Relaxed structures: Fm-3m Pt(100) on Fm-3m BaTe(100)

13 cells of Pt(100) on 4 of BaTe(100), with [05-1] along [011]; the film is strained by −1.1% and −1.1% in the plane and +1.7% along its normal. The learned potential PET-MAD placed the film on the substrate, for up to three pairs of terminations. DFT then relaxed up to 6 Å on each side of the interface, with the rest of the substrate held and the rest of the film rigid, and the same atoms of each slab alone.

The interface (Ba24Pt78Te24), relaxed in r2SCAN+rVV10:
126
Lattice="9.9285 0 0 0 9.9285 0 0 0 43.2" pbc="T T F"
Te 0.005 0.005 6.588
Te 4.969 0.005 6.588
Te 0.005 4.969 6.588
Te 4.969 4.969 6.588
Ba 2.488 2.485 6.668
Ba 7.453 2.485 6.668
Ba 2.488 7.449 6.668
Ba 7.453 7.449 6.668
Ba 0.006 0.006 10.069
Ba 4.971 0.006 10.069
Te 2.486 2.489 10.089
Te 7.45 2.489 10.089
Ba 0.006 4.97 10.069
Ba 4.971 4.97 10.069
Te 2.486 7.453 10.089
Te 7.45 7.453 10.089
Te 0 0 13.591
Te 4.964 0 13.591
Ba 2.482 2.482 13.591
Ba 7.446 2.482 13.591
Te 0 4.964 13.591
Te 4.964 4.964 13.591
Ba 2.482 7.446 13.591
Ba 7.446 7.446 13.591
Ba 0 0 17.101
Ba 4.964 0 17.101
Te 2.482 2.482 17.101
Te 7.446 2.482 17.101
Ba 0 4.964 17.101
Ba 4.964 4.964 17.101
Te 2.482 7.446 17.101
Te 7.446 7.446 17.101
Ba 2.485 2.485 20.519
Te 0.025 0.025 20.569
Te 4.944 0.025 20.569
Te 0.024 4.944 20.569
Te 4.944 4.945 20.569
Ba 7.449 7.449 20.595
Ba 7.448 2.485 20.673
Ba 2.484 7.449 20.673
Te 7.454 7.451 23.956
Ba 5.011 0.003 24.073
Ba 4.968 5.012 24.073
Ba 9.894 4.965 24.073
Ba 0.006 9.895 24.073
Te 7.45 2.488 24.277
Te 2.486 7.452 24.277
Te 2.49 2.489 24.971
Pt 6.694 1.279 26.6
Pt 8.211 3.701 26.6
Pt 3.7 6.697 26.599
Pt 7.453 7.455 26.574
Pt 1.278 8.213 26.6
Pt 2.879 0.487 26.659
Pt 0.486 2.101 26.657
Pt 4.492 2.881 26.66
Pt 2.099 4.493 26.658
Pt 5.947 5.177 26.862
Pt 9.731 5.948 26.861
Pt 5.175 8.961 26.863
Pt 8.96 9.733 26.862
Pt 0.976 0.203 28.707
Pt 4.776 0.978 28.708
Pt 8.608 1.769 28.691
Pt 2.489 2.491 28.709
Pt 6.298 3.213 28.691
Pt 0.201 4.003 28.707
Pt 4.002 4.779 28.708
Pt 7.836 5.538 28.735
Pt 1.766 6.3 28.691
Pt 5.536 7.072 28.735
Pt 9.37 7.837 28.735
Pt 3.211 8.61 28.692
Pt 7.071 9.373 28.735
Pt 2.866 0.585 30.697
Pt 6.693 1.354 30.694
Pt 0.583 2.114 30.697
Pt 4.395 2.868 30.697
Pt 8.214 3.628 30.694
Pt 2.112 4.397 30.697
Pt 5.922 5.162 30.689
Pt 9.747 5.924 30.689
Pt 3.626 6.694 30.694
Pt 7.453 7.455 30.705
Pt 1.351 8.216 30.694
Pt 5.159 8.986 30.689
Pt 8.984 9.749 30.689
Pt 0.961 0.2 32.676
Pt 4.78 0.964 32.676
Pt 8.598 1.727 32.676
Pt 2.489 2.491 32.676
Pt 6.307 3.255 32.676
Pt 0.198 4.018 32.676
Pt 4.016 4.782 32.676
Pt 7.835 5.546 32.676
Pt 1.725 6.31 32.676
Pt 5.544 7.073 32.676
Pt 9.362 7.837 32.676
Pt 3.252 8.601 32.676
Pt 7.071 9.364 32.676
Pt 2.87 0.581 34.669
Pt 6.689 1.345 34.669
Pt 0.579 2.109 34.669
Pt 4.398 2.872 34.669
Pt 8.216 3.636 34.669
Pt 2.107 4.4 34.669
Pt 5.925 5.164 34.669
Pt 9.744 5.927 34.669
Pt 3.634 6.691 34.669
Pt 7.453 7.455 34.669
Pt 1.343 8.219 34.669
Pt 5.162 8.982 34.669
Pt 8.98 9.746 34.669
Pt 0.961 0.2 36.612
Pt 4.78 0.964 36.612
Pt 8.598 1.728 36.612
Pt 2.488 2.491 36.612
Pt 6.307 3.255 36.612
Pt 0.197 4.019 36.612
Pt 4.016 4.783 36.612
Pt 7.835 5.546 36.612
Pt 1.725 6.31 36.612
Pt 5.543 7.074 36.612
Pt 9.362 7.838 36.612
Pt 3.252 8.601 36.612
Pt 7.071 9.365 36.612

The strained slab of Fm-3m Pt(100) alone (Pt78), relaxed in r2SCAN+rVV10:
78
Lattice="9.9285 0 0 0 9.9285 0 0 0 23.04" pbc="T T F"
Pt 2.877 0.586 6.602
Pt 6.696 1.35 6.603
Pt 0.586 2.114 6.602
Pt 4.405 2.878 6.602
Pt 8.223 3.642 6.602
Pt 2.114 4.405 6.602
Pt 5.932 5.169 6.602
Pt 9.751 5.933 6.602
Pt 3.641 6.696 6.602
Pt 7.46 7.46 6.603
Pt 1.35 8.224 6.602
Pt 5.169 8.988 6.602
Pt 8.987 9.751 6.602
Pt 0.968 0.204 8.542
Pt 4.786 0.968 8.543
Pt 8.605 1.732 8.543
Pt 2.495 2.495 8.542
Pt 6.314 3.259 8.543
Pt 0.204 4.023 8.542
Pt 4.023 4.787 8.542
Pt 7.841 5.55 8.543
Pt 1.731 6.314 8.542
Pt 5.55 7.078 8.543
Pt 9.369 7.842 8.543
Pt 3.259 8.605 8.543
Pt 7.077 9.369 8.543
Pt 2.876 0.586 10.522
Pt 6.695 1.35 10.522
Pt 0.585 2.113 10.522
Pt 4.404 2.877 10.522
Pt 8.223 3.641 10.522
Pt 2.113 4.404 10.522
Pt 5.931 5.168 10.522
Pt 9.75 5.932 10.522
Pt 3.64 6.696 10.522
Pt 7.459 7.459 10.522
Pt 1.349 8.223 10.522
Pt 5.167 8.987 10.522
Pt 8.986 9.751 10.522
Pt 0.967 0.204 12.512
Pt 4.785 0.968 12.512
Pt 8.604 1.731 12.512
Pt 2.494 2.495 12.512
Pt 6.313 3.259 12.512
Pt 0.203 4.022 12.512
Pt 4.022 4.786 12.512
Pt 7.84 5.55 12.512
Pt 1.731 6.314 12.512
Pt 5.549 7.077 12.512
Pt 9.368 7.841 12.512
Pt 3.258 8.605 12.512
Pt 7.077 9.368 12.512
Pt 2.876 0.585 14.505
Pt 6.695 1.349 14.505
Pt 0.585 2.113 14.505
Pt 4.404 2.876 14.505
Pt 8.222 3.64 14.505
Pt 2.112 4.404 14.505
Pt 5.931 5.168 14.505
Pt 9.75 5.931 14.505
Pt 3.64 6.695 14.505
Pt 7.458 7.459 14.505
Pt 1.349 8.223 14.505
Pt 5.167 8.986 14.505
Pt 8.986 9.75 14.505
Pt 0.967 0.204 16.448
Pt 4.785 0.968 16.448
Pt 8.604 1.732 16.448
Pt 2.494 2.495 16.448
Pt 6.313 3.259 16.448
Pt 0.203 4.023 16.448
Pt 4.021 4.787 16.448
Pt 7.84 5.55 16.448
Pt 1.73 6.314 16.448
Pt 5.549 7.078 16.448
Pt 9.368 7.841 16.448
Pt 3.258 8.605 16.448
Pt 7.076 9.369 16.448
